Relaxed structures from a DFT study of interstitial Fe at the 90° Shockley partial in Si (Fd-3m)

They can include metastable forms and reference structures, such as a clean host or a free molecule. Learned potentials proposed many of the starting structures, and made any amorphous part.

The defect in the dipole's cell (FeSi576, charge -1, net moment 1.1 μB), relaxed in r2SCAN:
577
Lattice="18.8602 -18.9094 0.0129 21.0645 18.9094 -0.0214 0 0 15.3992" pbc="T T T"
Si 19.643 -16.149 0.014
Si 21.831 -15.346 0.015
Si 15.072 -12.999 0.012
Si 21.74 -12.988 0.01
Si 17.292 -12.203 0.013
Si 23.924 -12.157 0.009
Si 10.549 -9.868 0.013
Si 17.261 -9.839 0.009
Si 23.899 -9.814 0.005
Si 19.486 -9.051 0.008
Si 19.516 -6.692 0.008
Si 8.263 -5.884 0.006
Si 15.067 -5.9 0.002
Si 21.743 -5.898 0.005
Si 28.338 -5.921 0.019
Si 28.386 -3.574 0.029
Si 15.168 -3.535 0.002
Si 21.849 -3.542 0.003
Si 3.683 -2.757 0.016
Si 17.438 -2.759 0.001
Si 24.081 -2.744 -0.003
Si 17.74 -0.412 0.009
Si 1.084 0.397 0.027
Si 20.265 2.745 0.002
Si 34.026 2.697 0.013
Si 7.343 2.791 -0.002
Si 13.75 2.89 0.013
Si 22.511 3.545 0
Si 36.231 3.545 0.006
Si 15.96 3.598 0.003
Si 29.359 5.836 0.027
Si 16.021 5.934 0.007
Si 22.622 5.903 0
Si 31.608 6.641 -0.004
Si 18.232 6.705 0
Si 24.864 6.68 0.003
Si 24.897 9.046 -0.001
Si 11.644 9.062 -0.012
Si 18.253 9.052 0.002
Si 13.854 9.816 0.024
Si 20.46 9.847 -0.005
Si 27.131 9.83 0.01
Si 20.425 12.202 -0.007
Si 27.107 12.205 -0.002
Si 16.027 12.931 -0.011
Si 22.634 12.994 -0.009
Si 22.539 15.353 -0.01
Si 18.11 16.13 -0.011
Si 3.35 -0.397 0.077
Si 7.633 0.428 0.068
Si 29.316 3.442 0.067
Si 13.833 12.146 0.061
Si 30.603 -2.876 0.176
Si 13.353 0.607 0.259
Si 31.136 -0.643 0.694
Si 11.139 0.615 1.252
Si 33.344 -0.618 1.671
Si 11.722 -3.428 1.802
Si 10.582 2.866 1.756
Si 16.332 -16.148 1.941
Si 18.53 -15.345 1.942
Si 18.424 -12.988 1.935
Si 25.025 -12.957 1.919
Si 13.896 -12.256 1.934
Si 20.631 -12.196 1.934
Si 13.893 -9.864 1.926
Si 20.597 -9.84 1.93
Si 27.186 -9.816 1.903
Si 16.131 -9.064 1.936
Si 29.405 -9.093 1.923
Si 9.431 -9.042 1.939
Si 22.804 -9.038 1.931
Si 29.4 -6.772 1.929
Si 16.165 -6.689 1.937
Si 22.831 -6.688 1.929
Si 9.438 -6.638 1.927
Si 18.41 -5.908 1.934
Si 25.046 -5.903 1.923
Si 11.687 -5.826 1.866
Si 25.133 -3.55 1.924
Si 4.837 -3.533 1.945
Si 18.516 -3.546 1.936
Si 33.756 -2.907 1.93
Si 14.057 -2.705 1.905
Si 20.764 -2.75 1.926
Si 21.03 -0.398 1.917
Si 27.592 -0.418 1.885
Si 23.288 0.401 1.876
Si 37.715 0.401 1.915
Si 16.974 2.749 1.933
Si 23.615 2.746 1.918
Si 4.078 2.762 1.93
Si 32.731 3.383 1.922
Si 19.199 3.543 1.929
Si 25.905 3.506 1.915
Si 6.229 3.61 1.902
Si 12.717 3.726 1.918
Si 32.722 5.798 1.917
Si 19.303 5.898 1.926
Si 25.986 5.878 1.923
Si 12.739 6.034 1.927
Si 14.955 6.732 1.932
Si 21.526 6.697 1.924
Si 8.344 6.77 1.859
Si 28.267 9.033 1.936
Si 14.958 9.059 1.945
Si 21.56 9.056 1.923
Si 17.158 9.841 1.928
Si 23.784 9.847 1.922
Si 17.122 12.183 1.927
Si 23.759 12.211 1.92
Si 19.313 12.985 1.92
Si 25.982 13.011 1.922
Si 19.216 15.336 1.914
Si 21.4 16.142 1.914
Si 21.086 18.501 1.924
Si 31.599 -6.026 2.025
Si 27.35 -2.777 1.953
Si 7.061 -2.706 1.953
Si 14.534 -0.378 2.005
Si 4.482 0.415 1.998
Si 16.75 0.396 1.958
Si 30.382 2.644 2.028
Si 28.247 6.637 1.962
Si 31.585 -3.706 2.1
Si 6.795 -0.339 2.104
Si 29.795 0.339 2.32
Si 11.238 -0.344 3.459
Si 34.26 0.332 3.677
Si 9.472 3.684 3.691
Si 26.089 -9.066 3.836
Si 12.775 -9.033 3.843
Si 26.09 -6.738 3.847
Si 12.793 -6.635 3.821
Si 21.842 -3.548 3.849
Si 24.066 -2.754 3.845
Si 10.662 -2.65 3.75
Si 24.283 -0.401 3.824
Si 36.571 -0.419 3.784
Si 1.107 0.404 3.845
Si 26.501 0.375 3.78
Si 33.988 2.7 3.819
Si 13.69 2.779 3.824
Si 22.52 3.545 3.842
Si 36.211 3.53 3.831
Si 22.631 5.907 3.846
Si 9.452 6.009 3.761
Si 31.607 6.634 3.849
Si 18.214 6.683 3.849
Si 24.875 6.691 3.843
Si 11.645 6.772 3.848
Si 18.243 9.033 3.848
Si 24.912 9.065 3.843
Si 20.45 9.837 3.848
Si 20.418 12.192 3.845
Si 27.149 12.256 3.843
Si 22.625 12.985 3.843
Si 22.524 15.341 3.838
Si 18.112 16.143 3.837
Si 19.652 -16.146 3.867
Si 21.837 -15.341 3.868
Si 15.064 -13.013 3.854
Si 21.736 -12.99 3.859
Si 17.288 -12.215 3.858
Si 23.927 -12.191 3.854
Si 10.548 -9.872 3.859
Si 17.261 -9.85 3.855
Si 23.889 -9.848 3.852
Si 19.485 -9.061 3.855
Si 19.517 -6.701 3.853
Si 28.305 -6.036 3.851
Si 15.052 -5.873 3.86
Si 21.74 -5.903 3.852
Si 8.325 -5.803 3.86
Si 28.325 -3.728 3.858
Si 34.823 -3.618 3.88
Si 15.127 -3.498 3.866
Si 8.315 -3.389 3.851
Si 3.66 -2.766 3.861
Si 17.418 -2.747 3.863
Si 3.339 -0.405 3.868
Si 17.72 -0.399 3.921
Si 13.435 0.421 3.897
Si 19.983 0.396 3.874
Si 20.274 2.746 3.852
Si 26.981 2.702 3.869
Si 7.298 2.894 3.853
Si 15.908 3.547 3.853
Si 29.356 5.822 3.911
Si 16 5.898 3.855
Si 11.64 9.092 3.855
Si 13.861 9.808 3.878
Si 27.15 9.866 3.85
Si 13.846 12.13 3.914
Si 16.024 12.949 3.862
Si 30.462 -2.871 4.022
Si 29.318 3.423 3.965
Si 7.707 0.603 4.12
Si 29.897 -0.619 4.527
Si 9.911 0.606 5.121
Si 27.684 -0.61 5.524
Si 10.449 2.851 5.624
Si 11.713 -3.437 5.735
Si 33.414 -0.432 5.709
Si 37.7 0.394 5.704
Si 8.358 6.75 5.711
Si 21.105 18.509 5.741
Si 16.302 -16.156 5.782
Si 18.51 -15.357 5.788
Si 18.413 -12.998 5.786
Si 25.024 -12.942 5.793
Si 13.939 -12.209 5.779
Si 20.622 -12.207 5.785
Si 20.586 -9.851 5.783
Si 13.913 -9.834 5.767
Si 27.194 -9.826 5.757
Si 16.147 -9.051 5.778
Si 22.793 -9.057 5.777
Si 29.401 -9.065 5.791
Si 9.43 -9.047 5.785
Si 16.178 -6.685 5.775
Si 22.812 -6.711 5.779
Si 29.396 -6.742 5.798
Si 9.436 -6.647 5.782
Si 31.601 -6 5.841
Si 18.42 -5.908 5.778
Si 25.023 -5.939 5.772
Si 11.682 -5.834 5.759
Si 4.822 -3.551 5.778
Si 18.527 -3.551 5.777
Si 25.081 -3.603 5.775
Si 27.292 -2.894 5.763
Si 20.774 -2.751 5.776
Si 33.704 -2.795 5.779
Si 7.032 -2.709 5.768
Si 14.019 -2.699 5.815
Si 21.059 -0.403 5.788
Si 4.322 0.408 5.82
Si 16.586 0.403 5.843
Si 23.293 0.407 5.771
Si 16.958 2.744 5.78
Si 4.083 2.773 5.78
Si 23.598 2.755 5.774
Si 19.189 3.537 5.771
Si 25.868 3.531 5.77
Si 32.856 3.506 5.773
Si 6.239 3.631 5.798
Si 12.663 3.581 5.751
Si 12.706 5.927 5.76
Si 19.301 5.895 5.774
Si 25.974 5.896 5.775
Si 32.783 5.879 5.768
Si 14.922 6.685 5.781
Si 21.527 6.691 5.771
Si 28.226 6.674 5.801
Si 14.944 9.022 5.795
Si 21.56 9.05 5.771
Si 28.259 9.056 5.78
Si 17.15 9.81 5.774
Si 23.784 9.837 5.77
Si 17.126 12.152 5.77
Si 23.754 12.201 5.766
Si 19.31 12.985 5.768
Si 25.976 12.994 5.768
Si 19.222 15.342 5.762
Si 21.409 16.146 5.764
Si 31.576 -3.675 5.896
Si 6.53 -0.374 5.881
Si 14.267 -0.338 5.944
Si 30.631 2.679 5.858
Si 31.228 0.371 6.162
Si 9.818 -0.373 7.307
Si 26.764 0.332 7.538
Si 10.413 -2.682 7.593
Si 24.442 -0.407 7.638
Si 34.515 0.369 7.599
Si 9.468 3.676 7.584
Si 9.443 6 7.639
Si 19.642 -16.15 7.715
Si 21.83 -15.347 7.716
Si 15.07 -12.997 7.71
Si 21.739 -12.99 7.71
Si 17.291 -12.203 7.713
Si 23.924 -12.159 7.709
Si 10.55 -9.865 7.711
Si 17.26 -9.838 7.709
Si 23.897 -9.817 7.705
Si 12.784 -9.054 7.694
Si 19.485 -9.052 7.708
Si 26.105 -9.035 7.682
Si 12.814 -6.67 7.672
Si 19.515 -6.693 7.708
Si 26.124 -6.694 7.697
Si 8.263 -5.884 7.707
Si 15.068 -5.899 7.702
Si 21.742 -5.9 7.705
Si 28.338 -5.93 7.718
Si 28.381 -3.586 7.723
Si 34.815 -3.636 7.676
Si 8.19 -3.51 7.695
Si 15.168 -3.535 7.702
Si 21.845 -3.542 7.706
Si 3.683 -2.757 7.717
Si 17.438 -2.759 7.702
Si 24.078 -2.749 7.697
Si 17.738 -0.412 7.709
Si 36.725 -0.412 7.661
Si 1.083 0.397 7.728
Si 19.971 0.397 7.69
Si 20.258 2.745 7.698
Si 27.019 2.694 7.65
Si 34.017 2.706 7.701
Si 7.343 2.792 7.699
Si 13.749 2.89 7.714
Si 22.501 3.547 7.694
Si 29.324 3.45 7.688
Si 36.226 3.547 7.698
Si 15.959 3.598 7.704
Si 29.36 5.84 7.708
Si 16.021 5.933 7.707
Si 22.622 5.904 7.699
Si 31.608 6.645 7.691
Si 11.648 6.74 7.681
Si 18.232 6.705 7.7
Si 24.865 6.681 7.703
Si 24.897 9.046 7.699
Si 11.643 9.064 7.689
Si 18.253 9.051 7.702
Si 13.854 9.813 7.718
Si 20.46 9.848 7.696
Si 27.132 9.828 7.711
Si 13.834 12.143 7.744
Si 20.426 12.203 7.694
Si 27.108 12.204 7.699
Si 16.025 12.937 7.684
Si 22.634 12.995 7.693
Si 22.54 15.354 7.69
Si 18.11 16.133 7.684
Si 3.35 -0.397 7.779
Si 7.633 0.428 7.769
Si 30.591 -2.84 7.852
Si 13.352 0.607 7.96
Si 31.132 -0.589 8.357
Si 11.139 0.615 8.952
Si 33.334 -0.606 9.358
Si 11.722 -3.429 9.502
Si 10.582 2.866 9.456
Si 16.323 -16.148 9.637
Si 18.525 -15.345 9.641
Si 18.422 -12.989 9.635
Si 25.025 -12.956 9.62
Si 13.896 -12.253 9.634
Si 20.63 -12.197 9.634
Si 13.893 -9.862 9.626
Si 20.596 -9.841 9.63
Si 27.186 -9.815 9.605
Si 16.131 -9.063 9.636
Si 29.403 -9.091 9.626
Si 9.431 -9.045 9.639
Si 22.804 -9.039 9.631
Si 29.396 -6.769 9.633
Si 16.165 -6.689 9.638
Si 22.83 -6.689 9.63
Si 9.437 -6.641 9.627
Si 18.41 -5.908 9.635
Si 25.046 -5.904 9.623
Si 11.687 -5.828 9.566
Si 25.133 -3.552 9.625
Si 4.838 -3.535 9.646
Si 18.516 -3.547 9.638
Si 33.762 -2.895 9.62
Si 20.764 -2.751 9.629
Si 27.351 -2.779 9.643
Si 14.057 -2.705 9.605
Si 21.038 -0.401 9.608
Si 27.609 -0.425 9.584
Si 23.302 0.393 9.557
Si 37.706 0.4 9.614
Si 16.974 2.749 9.634
Si 23.605 2.739 9.602
Si 4.078 2.762 9.631
Si 32.732 3.396 9.61
Si 19.199 3.543 9.629
Si 25.889 3.489 9.588
Si 6.229 3.61 9.602
Si 12.717 3.727 9.619
Si 32.721 5.806 9.614
Si 19.304 5.897 9.626
Si 25.99 5.864 9.616
Si 12.739 6.035 9.628
Si 14.955 6.733 9.632
Si 21.527 6.697 9.624
Si 8.344 6.771 9.56
Si 28.27 9.022 9.635
Si 14.958 9.06 9.642
Si 21.561 9.056 9.623
Si 17.158 9.842 9.625
Si 23.785 9.846 9.622
Si 17.121 12.184 9.622
Si 23.759 12.211 9.62
Si 19.312 12.987 9.619
Si 25.983 13.008 9.623
Si 19.214 15.337 9.611
Si 21.399 16.143 9.613
Si 21.08 18.502 9.624
Si 31.601 -6.038 9.706
Si 31.603 -3.72 9.744
Si 7.061 -2.706 9.653
Si 14.534 -0.379 9.705
Si 4.482 0.415 9.698
Si 16.75 0.396 9.658
Si 30.382 2.689 9.655
Si 28.252 6.62 9.66
Si 6.795 -0.339 9.804
Si 29.794 0.391 10.004
Si 11.239 -0.345 11.159
Si 10.662 -2.651 11.45
Si 34.243 0.327 11.379
Si 9.472 3.684 11.391
Si 26.089 -9.062 11.538
Si 12.773 -9.036 11.543
Si 12.792 -6.637 11.521
Si 24.069 -2.756 11.548
Si 24.274 -0.409 11.515
Si 36.561 -0.42 11.485
Si 1.104 0.405 11.544
Si 26.493 0.357 11.477
Si 26.946 2.689 11.543
Si 33.98 2.694 11.509
Si 13.692 2.779 11.524
Si 22.525 3.54 11.538
Si 36.205 3.527 11.531
Si 22.634 5.902 11.543
Si 9.452 6.009 11.461
Si 18.215 6.684 11.549
Si 24.879 6.683 11.538
Si 11.645 6.772 11.549
Si 18.242 9.034 11.546
Si 24.914 9.058 11.541
Si 20.45 9.837 11.548
Si 20.417 12.192 11.544
Si 27.15 12.25 11.543
Si 22.624 12.985 11.543
Si 22.522 15.341 11.537
Si 18.11 16.143 11.535
Si 19.649 -16.145 11.565
Si 21.834 -15.34 11.567
Si 15.061 -13.015 11.554
Si 21.735 -12.989 11.559
Si 17.285 -12.216 11.558
Si 23.927 -12.189 11.555
Si 10.546 -9.878 11.559
Si 17.26 -9.852 11.556
Si 23.89 -9.845 11.553
Si 19.485 -9.061 11.555
Si 19.518 -6.703 11.554
Si 26.089 -6.732 11.55
Si 28.303 -6.025 11.557
Si 15.051 -5.874 11.56
Si 21.74 -5.903 11.553
Si 8.325 -5.806 11.56
Si 28.313 -3.711 11.561
Si 21.844 -3.551 11.551
Si 34.822 -3.621 11.574
Si 15.127 -3.499 11.566
Si 8.315 -3.39 11.551
Si 3.658 -2.766 11.561
Si 17.417 -2.747 11.563
Si 3.336 -0.405 11.567
Si 17.724 -0.399 11.618
Si 13.436 0.421 11.597
Si 19.99 0.395 11.568
Si 20.278 2.744 11.55
Si 7.298 2.894 11.553
Si 29.273 3.421 11.575
Si 15.909 3.548 11.554
Si 29.349 5.813 11.628
Si 16 5.9 11.555
Si 31.604 6.625 11.552
Si 11.639 9.092 11.556
Si 13.86 9.809 11.575
Si 27.153 9.858 11.55
Si 13.845 12.132 11.607
Si 16.024 12.948 11.556
Si 30.497 -2.984 11.693
Si 7.707 0.603 11.82
Si 30.131 -0.737 12.148
Fe 29.326 1.26 12.563
Si 9.912 0.606 12.82
Si 27.723 -0.469 13.269
Si 10.45 2.851 13.323
Si 11.713 -3.438 13.435
Si 33.418 -0.448 13.419
Si 37.695 0.392 13.404
Si 8.358 6.751 13.411
Si 21.102 18.509 13.44
Si 16.299 -16.157 13.483
Si 18.508 -15.356 13.488
Si 18.415 -12.996 13.486
Si 25.024 -12.942 13.493
Si 13.939 -12.21 13.481
Si 20.624 -12.202 13.485
Si 13.913 -9.835 13.467
Si 20.592 -9.844 13.483
Si 27.194 -9.825 13.457
Si 9.43 -9.05 13.485
Si 16.147 -9.051 13.478
Si 29.4 -9.063 13.491
Si 22.801 -9.043 13.477
Si 16.177 -6.685 13.475
Si 22.829 -6.691 13.479
Si 29.396 -6.739 13.501
Si 9.436 -6.649 13.481
Si 31.607 -6.016 13.546
Si 18.42 -5.908 13.477
Si 25.043 -5.902 13.474
Si 11.681 -5.835 13.459
Si 4.822 -3.552 13.476
Si 18.528 -3.551 13.476
Si 25.133 -3.553 13.476
Si 20.774 -2.751 13.475
Si 27.353 -2.794 13.469
Si 33.72 -2.806 13.483
Si 7.031 -2.709 13.467
Si 14.019 -2.699 13.515
Si 21.058 -0.403 13.486
Si 4.321 0.408 13.518
Si 16.591 0.403 13.541
Si 23.29 0.405 13.467
Si 16.963 2.744 13.481
Si 4.082 2.773 13.479
Si 23.601 2.753 13.474
Si 19.196 3.536 13.472
Si 25.871 3.527 13.468
Si 32.886 3.501 13.478
Si 6.238 3.632 13.497
Si 12.664 3.58 13.451
Si 12.707 5.926 13.459
Si 19.303 5.895 13.473
Si 25.971 5.891 13.474
Si 32.783 5.876 13.471
Si 14.921 6.689 13.481
Si 21.529 6.688 13.469
Si 28.223 6.665 13.515
Si 14.942 9.028 13.496
Si 21.56 9.047 13.469
Si 28.26 9.049 13.484
Si 17.149 9.811 13.473
Si 23.785 9.834 13.467
Si 17.124 12.152 13.469
Si 23.754 12.199 13.464
Si 19.309 12.985 13.468
Si 25.975 12.993 13.466
Si 19.218 15.342 13.463
Si 21.405 16.146 13.463
Si 31.597 -3.696 13.615
Si 6.53 -0.374 13.579
Si 14.27 -0.339 13.642
Si 30.692 2.671 13.677
Si 31.262 0.349 13.943
Si 9.817 -0.373 15.006
Si 10.413 -2.682 15.292
Si 26.704 0.355 15.269
Si 34.52 0.361 15.306
Si 9.468 3.676 15.283
Si 9.444 5.999 15.337
Si 12.783 -9.055 15.394
Si 26.106 -9.031 15.381
Si 12.814 -6.671 15.371
Si 26.126 -6.69 15.396
Si 34.816 -3.645 15.386
Si 8.19 -3.51 15.394
Si 24.408 -0.402 15.357
Si 36.729 -0.415 15.366
Si 19.973 0.398 15.39
Si 27.006 2.706 15.369
Si 11.649 6.739 15.379
